Relaxed crystal structures

AgCO2N3 (Pbcm), relaxed in r2SCAN:
{"group": "Pbcm", "cell": {"a": 5.537, "b": 12.322, "c": 5.669}, "sites": [["Ag", "4d", 0.021, 0.2128, 0.25], ["C", "4d", 0.1731, 0.4703, 0.25], ["O", "4d", 0.3863, 0.0216, 0.25], ["O", "4d", 0.5191, 0.6932, 0.25], ["N", "4d", 0.1089, 0.3805, 0.25], ["N", "4d", 0.2231, 0.574, 0.25], ["N", "4d", 0.4662, 0.5962, 0.25]]}

MgCN2 (R-3m), relaxed in HSEsol:
{"group": "R-3m", "cell": {"a": 3.244, "c": 14.055}, "sites": [["Mg", "3a", 0, 0, 0], ["C", "3b", 0, 0, 0.5], ["N", "6c", 0, 0, 0.4134]]}

CuBC4N4 (P-43m), relaxed in r2SCAN:
{"group": "P-43m", "cell": {"a": 5.384}, "sites": [["Cu", "1a", 0, 0, 0], ["B", "1b", 0.5, 0.5, 0.5], ["C", "4e", 0.3303, 0.3303, 0.3303], ["N", "4e", 0.2067, 0.2067, 0.2067]]}
